Relaxed structures from a DFT study of an O vacancy in amorphous In-Ga-Zn oxide (In:Ga:Zn = 4:2:3)

They can include metastable forms and reference structures, such as a clean host or a free molecule. Learned potentials proposed many of the starting structures, and made any amorphous part.

A periodic cell (Ga16In32O95Zn24, charge +2), relaxed in r2SCAN:
167
Lattice="13.0345 0 0 0 13.0345 0 0 0 13.0345" pbc="T T T"
In 11.687 2.753 0.034
O 5.102 5.789 0.025
In 12.567 6.386 0.282
O 10.814 7.645 0.309
O 12.891 4.392 0.371
In 8.184 4.094 0.455
O 5.205 9.493 0.511
O 0.074 1.293 0.631
O 5.706 0.149 0.736
O 7.813 8.461 0.797
O 8.103 11.425 0.798
Zn 9.134 6.946 0.936
O 6.283 3.248 1.001
In 3.269 5.479 0.956
O 12.636 10.535 1.342
In 11.984 12.56 1.276
Zn 1.8 8.389 1.442
O 8.343 1.212 1.543
In 6.095 11.229 1.472
O 3.042 0.933 1.621
Ga 6.561 1.49 1.629
Zn 11.466 9.032 1.586
O 13.002 7.646 1.934
Ga 1.303 1.181 1.998
O 11.083 2.997 2.081
O 8.717 5.36 2.103
O 2.194 10.124 2.167
O 3.001 7.123 2.252
O 3.475 4.159 2.515
Zn 9.141 11.418 2.536
Zn 5.29 3.76 2.63
Zn 7.942 8.944 2.694
O 9.919 9.492 2.692
O 0.476 12.723 2.83
In 9.761 1.707 2.973
O 10.518 12.721 2.981
Ga 0.797 10.905 3.079
Zn 4.125 0.583 3.235
Zn 12.463 3.475 3.23
O 7.385 10.752 3.205
O 4.863 11.756 3.178
O 5.729 1.785 3.275
O 1.055 2.401 3.328
Zn 3.597 10.312 3.432
Ga 7.799 5.614 3.654
O 7.372 7.455 3.718
In 0.115 6.873 3.848
Ga 3.3 7.452 3.998
O 6.27 4.656 4.061
O 0.491 4.882 4.132
In 2.481 3.88 4.268
O 12.69 10.048 4.314
O 8.556 2.8 4.387
O 4.443 8.822 4.388
In 10.721 9.367 4.627
Zn 6.179 11.191 4.618
O 11.123 1.901 4.739
O 2.169 10.997 4.69
O 3.041 0.927 4.796
O 11.422 7.382 4.778
O 1.616 7.906 4.769
Zn 1.047 1.149 4.884
In 6.499 2.563 5.12
O 3.341 5.936 5.057
In 11.228 12.839 5.276
O 8.537 5.775 5.365
O 9.962 11.154 5.381
Ga 10.013 3.206 5.469
O 4.257 3.327 5.466
O 11.101 4.7 5.514
Ga 7.588 7.838 5.518
Zn 3.252 12.235 5.652
Ga 10.246 6.428 5.831
O 6.989 9.655 5.837
In 5.131 5.248 5.9
In 1.132 9.638 5.86
O 1.417 2.991 5.954
O 9.332 8.343 5.979
O 0.127 12.961 5.989
O 5 11.426 6.207
O 6.9 0.852 6.262
In 13.019 4.433 6.351
In 4.976 9.197 6.409
O 6.131 7.115 6.496
Zn 2.474 6.832 6.722
In 3.17 2.104 6.846
O 6.534 3.899 6.845
In 8.599 10.604 6.829
O 2.921 8.818 6.992
O 10.331 0.265 7.162
O 9.362 3.228 7.212
Zn 8.218 4.996 7.25
O 0.731 6.177 7.173
O 2.958 0.054 7.405
In 8.489 1.138 7.642
O 9.84 6.242 7.644
O 0.281 10.415 7.567
In 5.563 12.882 7.681
O 3.967 5.925 7.795
In 1.072 12.345 7.861
O 4.879 1.866 8.153
O 7.757 12.107 8.164
O 12.296 3.959 8.329
Ga 9.851 7.885 8.529
O 5.261 8.914 8.53
O 9.076 9.582 8.531
Ga 6.088 3.338 8.618
O 2.345 2.884 8.712
Ga 10.543 3.579 8.677
In 5.661 6.769 8.704
Ga 11.23 0.368 8.785
O 7.122 5.32 8.872
O 11.679 8.041 8.888
O 13.023 0.68 9.012
Zn 3.062 4.711 9.043
In 3.03 9.314 9.031
In 0.038 6.426 9.15
O 7.346 2.065 9.178
Zn 0.485 2.638 9.217
Zn 12.95 9.54 9.234
O 10.279 1.826 9.364
O 2.221 11.199 9.398
O 1.428 8.146 9.579
O 5.082 12.393 9.685
O 4.809 4.056 9.823
O 10.725 11.968 9.785
Zn 3.762 2.061 9.874
In 8.717 11.243 9.947
O 9.687 4.277 10.083
O 1.573 5.311 10.088
O 9.336 7.427 10.266
Ga 5.916 9.301 10.274
Ga 3.374 12.171 10.405
In 8.257 5.687 10.596
Zn 6.35 0.513 10.659
O 6.252 7.489 10.682
In 8.777 2.383 10.792
O 4.151 9.424 10.816
O 2.609 0.789 10.952
O 7.136 10.368 11.02
O 8.174 0.262 11.136
O 12.425 9.845 11.106
O 0.081 2.634 11.198
In 10.951 8.304 11.234
O 12.536 6.852 11.264
O 5.076 1.764 11.442
Zn 1.547 7.546 11.394
Zn 0.693 0.794 11.474
O 7.317 3.806 11.51
Ga 11.356 11.49 11.476
O 9.882 10.187 11.581
In 1.341 4.237 11.851
In 5.258 3.873 11.958
O 0.037 12.157 12.038
O 3.544 11.732 12.234
Ga 3.731 9.934 12.548
O 9.684 2.856 12.642
O 3.211 3.741 12.601
O 8.041 6.071 12.63
O 2.053 9.101 12.626
Zn 8.298 9.93 12.628
Zn 0.683 10.447 12.573
In 3.872 0.741 12.816
In 6.274 7.434 12.843
O 10.625 12.711 12.78
O 1.701 6.287 12.853
Zn 8.745 0.038 12.993

A periodic cell (Ga16In32O95Zn24, charge +2), relaxed in HSE06:
167
Lattice="13.0345 0 0 0 13.0345 0 0 0 13.0345" pbc="T T T"
O 5.117 5.783 0.018
In 11.682 2.779 0.065
O 12.883 4.411 0.338
In 12.593 6.399 0.285
O 10.832 7.63 0.314
In 8.179 4.095 0.443
O 5.208 9.536 0.505
O 0.014 1.293 0.664
O 5.683 0.161 0.783
O 7.806 8.441 0.769
O 8.071 11.417 0.797
Zn 9.14 6.935 0.915
O 6.297 3.253 1.013
In 3.29 5.491 0.955
O 12.626 10.537 1.347
In 11.966 12.553 1.295
Zn 1.818 8.387 1.457
In 6.08 11.24 1.484
O 3.01 0.942 1.597
O 8.341 1.208 1.56
Ga 6.566 1.503 1.643
Zn 11.47 9.022 1.594
O 13.014 7.63 1.947
Ga 1.276 1.179 1.999
O 11.071 3.022 2.103
O 8.688 5.36 2.086
O 2.177 10.12 2.192
O 3.038 7.133 2.255
O 3.474 4.188 2.526
Zn 9.128 11.415 2.528
Zn 5.287 3.76 2.643
Zn 7.929 8.94 2.667
O 9.916 9.489 2.692
O 0.468 12.713 2.823
In 9.76 1.714 2.974
O 10.499 12.73 2.986
Ga 0.784 10.902 3.089
Zn 4.116 0.595 3.211
O 7.371 10.741 3.197
O 4.855 11.759 3.189
O 5.73 1.798 3.287
O 1.05 2.404 3.326
Zn 12.46 3.477 3.258
Zn 3.58 10.324 3.449
Ga 7.79 5.616 3.647
O 7.363 7.452 3.706
In 0.114 6.878 3.862
Ga 3.305 7.453 4.005
O 6.271 4.655 4.076
O 0.495 4.896 4.145
In 2.477 3.883 4.267
O 12.695 10.017 4.315
O 8.554 2.796 4.388
O 4.429 8.833 4.408
In 10.72 9.369 4.615
Zn 6.165 11.178 4.615
O 11.097 1.894 4.744
O 2.157 11.005 4.711
O 3.042 0.931 4.783
O 11.422 7.386 4.776
O 1.616 7.898 4.778
Zn 1.054 1.15 4.89
In 6.51 2.571 5.125
O 3.353 5.945 5.066
O 8.544 5.763 5.347
In 11.208 12.853 5.293
O 9.987 11.146 5.403
Ga 10.005 3.213 5.468
O 4.247 3.335 5.474
O 11.107 4.695 5.517
Ga 7.571 7.846 5.498
Zn 3.257 12.25 5.654
Ga 10.241 6.428 5.81
O 6.975 9.66 5.842
O 1.419 3.004 5.944
In 5.128 5.245 5.906
O 9.313 8.354 5.925
In 1.139 9.634 5.857
O 0.103 12.965 5.981
O 5 11.434 6.225
O 6.914 0.873 6.277
In 13.019 4.431 6.364
In 4.97 9.202 6.415
O 6.13 7.115 6.483
Zn 2.486 6.824 6.728
In 3.163 2.107 6.838
In 8.609 10.57 6.813
O 6.522 3.903 6.856
O 2.926 8.816 7
O 10.329 0.268 7.176
O 9.354 3.223 7.207
Zn 8.217 5.004 7.247
O 0.748 6.151 7.204
O 2.906 0.077 7.385
O 9.842 6.267 7.617
O 0.309 10.409 7.566
In 8.497 1.13 7.651
In 5.597 12.877 7.675
O 3.989 5.926 7.809
In 1.052 12.35 7.843
O 4.871 1.838 8.131
O 7.78 12.081 8.145
O 12.285 3.874 8.287
Ga 9.882 7.868 8.544
O 5.26 8.912 8.524
O 9.106 9.558 8.505
Ga 6.071 3.295 8.599
O 2.354 2.884 8.7
Ga 10.541 3.539 8.665
In 5.679 6.785 8.688
Ga 11.22 0.356 8.801
O 7.144 5.37 8.869
O 11.706 8.034 8.896
O 13.01 0.658 9.017
Zn 3.075 4.705 9.048
In 3.029 9.335 9.02
O 7.344 2.053 9.17
Zn 0.494 2.627 9.219
In 0.095 6.473 9.171
Zn 12.952 9.55 9.242
O 10.252 1.804 9.365
O 2.239 11.214 9.374
O 1.452 8.166 9.6
O 5.086 12.413 9.666
O 4.824 4.022 9.815
O 10.709 11.962 9.8
Zn 3.76 2.05 9.866
In 8.734 11.195 9.914
O 9.691 4.252 10.066
O 1.573 5.299 10.09
O 9.378 7.401 10.273
Ga 5.902 9.307 10.269
Ga 3.382 12.179 10.39
In 8.289 5.666 10.577
Zn 6.351 0.525 10.657
O 6.229 7.508 10.681
In 8.774 2.38 10.799
O 4.143 9.453 10.801
O 2.614 0.784 10.95
O 7.142 10.373 10.976
O 12.416 9.848 11.117
O 8.167 0.3 11.159
O 0.109 2.635 11.207
O 12.568 6.883 11.281
In 10.964 8.299 11.251
Zn 0.687 0.786 11.448
Zn 1.561 7.584 11.427
O 5.067 1.761 11.462
O 7.316 3.798 11.509
Ga 11.339 11.475 11.491
O 9.869 10.157 11.565
In 1.348 4.244 11.854
In 5.26 3.864 11.951
O 0.018 12.166 12.035
O 3.556 11.744 12.216
Ga 3.742 9.953 12.538
O 9.693 2.877 12.641
O 3.219 3.781 12.592
O 8.061 6.056 12.597
O 2.064 9.13 12.644
Zn 8.272 9.941 12.611
Zn 0.672 10.464 12.589
In 3.873 0.727 12.817
In 6.303 7.397 12.813
O 10.6 12.634 12.82
O 1.716 6.297 12.868
Zn 8.732 0.029 13.001

A periodic cell (Ga16In32O95Zn24, charge +2), relaxed in r2SCAN:
167
Lattice="13.0345 0 0 0 13.0345 0 0 0 13.0345" pbc="T T T"
Zn 8.847 0.084 0.018
In 11.718 2.672 0.071
O 5.094 5.965 0.125
O 10.526 8.001 0.085
O 12.712 4.467 0.278
Ga 3.228 10.241 0.447
In 8.439 3.974 0.525
O 0.106 1.205 0.637
O 7.537 8.355 0.636
Zn 8.861 6.96 0.716
O 4.977 9.614 0.666
O 8.12 11.393 0.736
O 5.727 0.229 0.752
O 6.369 3.295 1.03
In 3.243 5.542 1.033
Zn 1.359 7.982 0.963
In 12.059 12.412 1.284
Zn 11.401 9.023 1.478
In 6.117 11.308 1.463
O 8.337 1.175 1.593
O 12.648 10.454 1.595
O 3.046 0.982 1.707
Ga 6.572 1.545 1.688
O 12.659 7.407 1.709
O 8.485 5.445 2.005
Ga 1.292 1.167 2.057
O 11.064 3.01 2.108
O 2.385 10.221 2.106
O 2.532 7.107 2.383
Zn 7.91 8.878 2.532
Zn 9.14 11.328 2.518
Zn 5.368 3.858 2.632
O 3.538 4.219 2.556
O 9.885 9.441 2.703
O 0.523 12.69 2.863
In 9.78 1.632 2.99
O 10.518 12.639 2.983
O 7.348 10.672 3.143
Ga 0.828 10.843 3.065
O 4.907 11.803 3.236
Zn 4.128 0.614 3.317
O 5.691 1.837 3.298
O 1.022 2.43 3.342
Zn 12.415 3.547 3.33
Zn 3.696 10.305 3.529
In 0.214 6.893 3.641
Ga 7.803 5.625 3.677
O 7.671 7.487 3.8
Ga 3.235 7.476 4.038
O 6.254 4.726 4.116
O 0.571 4.923 4.148
O 8.447 2.697 4.307
In 2.523 3.937 4.299
O 12.782 9.965 4.378
O 4.447 8.784 4.467
In 10.796 9.259 4.592
Zn 6.19 11.121 4.64
O 11.469 7.274 4.666
O 2.22 10.975 4.685
O 10.977 1.847 4.772
O 3.057 0.88 4.912
Zn 1.063 1.187 4.88
O 1.582 7.836 4.921
O 3.376 5.95 5.082
In 6.44 2.6 5.151
O 8.774 5.357 5.237
In 11.156 12.798 5.224
Ga 9.854 3.293 5.359
O 11.248 4.532 5.377
O 10.028 11.001 5.426
O 4.271 3.351 5.516
Ga 7.683 8.015 5.544
Ga 10.361 6.231 5.713
Zn 3.327 12.176 5.723
In 1.244 9.619 5.903
O 7.123 9.784 5.883
O 0.055 13.012 5.917
O 1.469 2.972 5.976
In 5.165 5.333 5.984
O 9.462 8.125 6.142
O 6.826 0.893 6.345
O 5.035 11.37 6.319
In 0.05 4.424 6.368
O 6.272 7.143 6.351
In 5.142 9.055 6.581
Zn 2.49 6.831 6.774
In 3.208 2.113 6.889
O 6.527 3.922 6.88
In 8.641 10.916 6.942
O 10.148 0.049 7.133
O 9.305 3.224 7.136
O 3.088 8.784 7.157
Zn 8.162 5.07 7.252
O 0.78 6.114 7.287
O 2.964 0.016 7.518
O 9.972 6.007 7.567
O 0.471 10.516 7.57
In 8.44 1.262 7.671
In 0.996 12.495 7.72
O 3.972 5.901 7.835
In 5.531 12.901 7.773
Ga 9.826 7.846 8.123
O 4.862 1.963 8.277
O 12.298 3.896 8.303
O 7.693 12.25 8.307
Ga 10.509 3.65 8.536
O 8.7 9.485 8.45
Ga 11.132 0.352 8.707
Ga 6.099 3.498 8.703
O 11.579 8.109 8.672
O 5.652 8.657 8.693
O 2.313 2.859 8.785
O 12.92 0.696 8.93
O 7.117 5.303 8.93
Zn 2.973 4.687 9.029
Zn 13.005 9.436 9.028
O 10.159 1.829 9.195
In 13.017 6.44 9.195
O 7.289 2.157 9.296
Zn 0.427 2.62 9.281
In 3.316 8.988 9.256
In 5.361 6.505 9.382
O 1.385 8.108 9.586
Ga 7.359 8.744 9.721
O 10.613 12.043 9.799
O 5.108 12.512 9.818
Zn 3.695 2.005 9.933
O 4.836 4.342 9.934
O 9.104 7.568 9.915
O 9.721 4.254 10.023
O 2.482 10.767 9.965
O 1.581 5.36 10.182
In 8.573 11.529 10.169
Ga 3.522 12.079 10.647
Zn 6.326 0.768 10.685
In 8.393 5.706 10.67
In 8.82 2.461 10.773
O 4.038 7.65 10.758
O 12.359 9.878 10.808
O 6.755 7.262 10.896
O 7.218 10.112 10.936
O 2.651 0.698 11.034
O 12.069 6.696 11.046
In 10.828 8.411 10.955
O 8.121 0.344 11.229
Zn 2.155 7.213 11.213
O 0.148 2.592 11.258
Ga 11.396 11.478 11.416
O 5.025 1.95 11.494
O 9.858 10.256 11.511
Zn 1.084 10.405 11.49
Zn 0.74 0.763 11.609
O 7.397 4.026 11.663
O 0.125 12.042 11.929
In 1.297 4.3 11.956
In 5.29 4.021 12.095
O 3.609 11.769 12.509
O 9.545 5.573 12.573
In 5.625 7.9 12.569
O 2.059 9.13 12.574
Zn 8.325 9.833 12.62
O 9.712 2.517 12.654
O 3.199 3.793 12.686
O 10.707 12.642 12.794
In 3.887 0.87 12.903
O 1.722 6.321 12.851
In 11.668 6.193 13.021

A periodic cell (Ga16In32O95Zn24, charge +2), relaxed in HSE06:
167
Lattice="13.0345 0 0 0 13.0345 0 0 0 13.0345" pbc="T T T"
Zn 8.845 0.076 0.021
In 11.716 2.676 0.075
O 5.111 5.96 0.109
O 10.559 7.989 0.098
O 12.689 4.474 0.233
Ga 3.236 10.22 0.445
In 8.426 3.997 0.502
O 0.084 1.201 0.64
O 7.553 8.357 0.635
Zn 8.879 6.964 0.72
O 4.992 9.605 0.657
O 8.11 11.392 0.747
O 5.734 0.221 0.786
O 6.381 3.293 1.031
In 3.271 5.544 1.025
Zn 1.387 7.954 0.993
In 12.04 12.421 1.311
Zn 11.416 9.005 1.514
In 6.117 11.301 1.475
O 8.346 1.174 1.603
O 12.624 10.474 1.608
O 3.045 0.984 1.678
Ga 6.587 1.551 1.694
O 12.681 7.397 1.748
Ga 1.295 1.163 2.039
O 8.49 5.437 2.001
O 11.077 3 2.103
O 2.381 10.233 2.097
O 2.651 7.135 2.342
Zn 7.915 8.883 2.54
Zn 9.136 11.333 2.528
Zn 5.362 3.843 2.64
O 3.536 4.234 2.563
O 9.891 9.448 2.732
O 0.531 12.689 2.845
In 9.775 1.658 2.992
O 10.501 12.663 3.01
O 7.342 10.672 3.146
Ga 0.819 10.843 3.056
O 4.903 11.79 3.232
Zn 4.133 0.614 3.296
O 5.704 1.839 3.302
O 1.042 2.426 3.325
Zn 12.427 3.515 3.339
Zn 3.676 10.305 3.529
Ga 7.801 5.619 3.67
In 0.166 6.883 3.684
O 7.657 7.478 3.791
Ga 3.243 7.467 4.032
O 6.258 4.72 4.119
O 0.563 4.92 4.151
O 8.45 2.695 4.324
In 2.521 3.946 4.297
O 12.785 9.948 4.373
O 4.429 8.793 4.486
In 10.794 9.287 4.617
Zn 6.17 11.11 4.64
O 11.451 7.3 4.699
O 2.213 10.978 4.693
O 10.979 1.887 4.758
O 3.072 0.879 4.9
Zn 1.088 1.179 4.862
O 1.579 7.83 4.89
O 3.377 5.951 5.087
In 6.445 2.607 5.155
O 8.783 5.353 5.22
In 11.124 12.844 5.236
Ga 9.853 3.32 5.366
O 11.246 4.559 5.426
O 4.268 3.352 5.519
Ga 7.669 8.004 5.533
O 10.037 11.02 5.477
Ga 10.343 6.248 5.728
Zn 3.329 12.18 5.731
In 1.25 9.607 5.88
O 7.099 9.771 5.879
O 0.029 13.023 5.879
O 1.476 2.983 5.964
In 5.16 5.324 5.984
O 9.439 8.148 6.129
O 6.257 7.136 6.332
O 5.04 11.384 6.338
O 6.835 0.915 6.358
In 0.049 4.41 6.385
In 5.133 9.035 6.584
Zn 2.494 6.808 6.778
In 3.205 2.113 6.883
O 6.518 3.926 6.885
In 8.61 10.87 6.937
O 10.166 0.121 7.134
O 9.305 3.225 7.142
O 3.091 8.76 7.16
Zn 8.155 5.065 7.265
O 0.779 6.094 7.303
O 2.908 0.034 7.497
O 0.507 10.513 7.549
O 9.923 6.04 7.565
In 8.444 1.27 7.67
In 0.954 12.505 7.667
O 3.982 5.883 7.84
In 5.555 12.905 7.765
Ga 9.814 7.853 8.136
O 4.859 1.946 8.265
O 12.287 3.85 8.29
O 7.721 12.239 8.288
O 8.681 9.458 8.44
Ga 10.508 3.623 8.546
Ga 11.123 0.365 8.72
Ga 6.09 3.493 8.702
O 11.575 8.107 8.652
O 5.653 8.647 8.684
O 2.322 2.853 8.782
O 12.91 0.686 8.909
O 7.101 5.312 8.94
Zn 2.975 4.679 9.049
Zn 12.986 9.445 9.002
O 10.146 1.83 9.222
In 0.001 6.472 9.203
In 3.303 8.965 9.248
O 7.288 2.158 9.294
Zn 0.435 2.607 9.286
In 5.358 6.505 9.382
O 1.372 8.119 9.592
Ga 7.346 8.754 9.721
O 10.607 12.053 9.807
O 5.111 12.521 9.797
Zn 3.692 1.97 9.925
O 4.841 4.328 9.935
O 9.111 7.579 9.938
O 9.695 4.257 10.003
O 2.517 10.733 9.983
O 1.57 5.361 10.188
In 8.581 11.55 10.169
Ga 3.543 12.055 10.645
Zn 6.327 0.778 10.67
In 8.389 5.716 10.657
O 4.03 7.631 10.725
In 8.809 2.476 10.777
O 12.348 9.883 10.787
O 6.748 7.283 10.895
O 7.233 10.139 10.913
O 2.671 0.665 11.048
O 12.06 6.713 11.032
In 10.828 8.422 10.962
O 8.122 0.353 11.229
Zn 2.161 7.213 11.227
O 0.178 2.588 11.268
Ga 11.399 11.48 11.419
O 5.022 1.939 11.511
O 9.864 10.258 11.511
Zn 1.081 10.385 11.477
Zn 0.755 0.753 11.623
O 7.388 4.035 11.658
O 0.125 12.032 11.908
In 1.304 4.305 11.96
In 5.286 4.01 12.086
O 3.648 11.742 12.504
O 9.713 2.554 12.647
O 9.53 5.588 12.555
In 5.655 7.884 12.594
O 2.055 9.122 12.587
Zn 8.316 9.852 12.609
O 3.206 3.829 12.675
O 10.709 12.625 12.814
In 3.914 0.821 12.901
O 1.73 6.308 12.861
In 11.663 6.193 12.991

A periodic cell (Ga16In32O95Zn24, charge +2), relaxed in r2SCAN:
167
Lattice="13.0345 0 0 0 13.0345 0 0 0 13.0345" pbc="T T T"
Zn 8.845 0.105 0.015
In 11.679 2.746 0.066
O 5.077 5.969 0.091
In 12.344 6.429 0.075
O 10.776 7.892 0.174
O 12.804 4.446 0.324
Ga 3.317 10.278 0.391
In 8.384 4.083 0.463
O 0.073 1.238 0.621
Zn 9.056 6.981 0.75
O 7.627 8.339 0.654
O 5.044 9.641 0.666
O 8.134 11.406 0.74
O 5.733 0.267 0.758
O 6.375 3.333 1.032
In 3.207 5.59 0.992
Zn 1.578 8.322 1.235
In 12.052 12.458 1.303
Zn 11.457 9.076 1.54
In 6.152 11.357 1.477
O 8.327 1.104 1.647
O 12.688 10.517 1.624
O 3.038 0.996 1.675
Ga 6.589 1.587 1.688
O 12.89 7.588 1.869
Ga 1.287 1.215 2.018
O 8.572 5.465 2.036
O 11.085 3.021 2.115
O 2.386 10.184 2.056
O 2.845 7.231 2.297
O 3.515 4.258 2.522
Zn 7.938 8.892 2.539
Zn 9.15 11.366 2.523
Zn 5.35 3.906 2.619
O 9.913 9.471 2.712
O 0.55 12.743 2.875
In 9.778 1.669 2.989
O 10.537 12.669 2.992
Ga 0.835 10.897 3.109
O 7.365 10.69 3.154
O 4.897 11.815 3.217
Zn 4.129 0.638 3.286
O 5.676 1.875 3.283
O 1.039 2.468 3.316
Zn 12.454 3.606 3.267
Zn 3.704 10.303 3.497
Ga 7.825 5.641 3.675
In 0.187 6.942 3.799
O 7.692 7.509 3.815
Ga 3.339 7.484 4.028
O 6.255 4.762 4.102
O 0.578 4.954 4.14
O 8.44 2.75 4.287
In 2.534 3.947 4.281
O 12.794 9.947 4.397
O 4.492 8.837 4.488
In 10.782 9.3 4.626
O 2.217 10.986 4.643
Zn 6.185 11.123 4.635
O 11.431 7.314 4.726
Zn 1.055 1.183 4.831
O 10.944 1.867 4.795
O 3.05 0.896 4.879
O 1.67 7.879 4.889
In 6.441 2.619 5.133
O 3.396 5.959 5.065
In 11.133 12.834 5.239
O 8.76 5.378 5.263
Ga 9.843 3.331 5.357
O 11.239 4.571 5.397
O 10 11.041 5.415
O 4.27 3.364 5.503
Ga 7.67 8.035 5.558
Zn 3.326 12.199 5.696
Ga 10.335 6.252 5.763
O 1.461 2.978 5.948
In 1.277 9.636 5.919
O 7.118 9.808 5.897
O 0.049 13.017 5.891
In 5.179 5.343 5.984
O 9.441 8.166 6.183
O 6.838 0.905 6.318
O 5.024 11.396 6.304
In 0.041 4.411 6.369
O 6.254 7.169 6.356
In 5.141 9.09 6.599
Zn 2.498 6.837 6.754
In 3.193 2.118 6.863
O 6.528 3.923 6.873
In 8.63 10.945 6.948
O 9.303 3.228 7.136
O 10.14 0.031 7.163
O 0.768 6.133 7.249
O 3.072 8.807 7.152
Zn 8.155 5.077 7.271
O 2.932 0.023 7.488
O 9.942 6.034 7.599
O 0.448 10.517 7.573
In 8.438 1.274 7.667
In 0.97 12.5 7.703
O 3.958 5.908 7.815
In 5.542 12.924 7.751
O 4.842 1.969 8.246
Ga 9.809 7.881 8.151
O 12.287 3.893 8.298
O 7.676 12.275 8.312
Ga 10.501 3.636 8.547
O 8.69 9.55 8.488
Ga 11.11 0.33 8.747
Ga 6.082 3.502 8.694
O 11.569 8.105 8.691
O 5.627 8.692 8.698
O 2.29 2.861 8.766
O 12.9 0.681 8.936
O 7.065 5.325 8.915
Zn 2.962 4.689 9.01
Zn 12.967 9.453 9.05
O 10.149 1.818 9.211
In -0.001 6.456 9.178
O 7.266 2.15 9.276
Zn 0.408 2.602 9.256
In 3.291 8.997 9.258
In 5.314 6.526 9.386
O 1.361 8.129 9.589
Ga 7.335 8.769 9.733
O 10.613 12.006 9.832
O 5.088 12.54 9.787
Zn 3.68 2.001 9.904
O 4.803 4.335 9.909
O 9.075 7.595 9.915
O 9.665 4.249 9.994
O 2.462 10.786 9.951
O 1.592 5.373 10.18
In 8.574 11.512 10.164
In 8.332 5.714 10.638
Ga 3.501 12.109 10.606
Zn 6.323 0.773 10.666
O 3.987 7.637 10.733
In 8.79 2.466 10.778
O 6.711 7.295 10.882
O 12.356 9.826 10.861
O 2.619 0.712 11.024
O 12.109 6.649 11.048
In 10.822 8.32 11.018
O 7.201 10.138 10.952
O 8.116 0.341 11.224
O 0.105 2.59 11.232
Zn 2.125 7.266 11.254
O 5 1.951 11.469
O 9.865 10.178 11.545
Zn 1.087 10.41 11.49
Ga 11.385 11.42 11.453
Zn 0.698 0.76 11.6
O 7.329 3.958 11.596
In 1.303 4.242 11.9
O 0.115 12.033 11.926
In 5.267 4.023 12.066
O 9.325 5.656 12.469
O 3.665 11.797 12.466
In 5.712 7.889 12.636
O 2.123 9.164 12.559
Zn 8.304 9.852 12.628
O 9.67 2.547 12.68
O 3.189 3.851 12.669
O 10.691 12.595 12.812
In 3.898 0.873 12.884
O 1.574 6.389 12.881
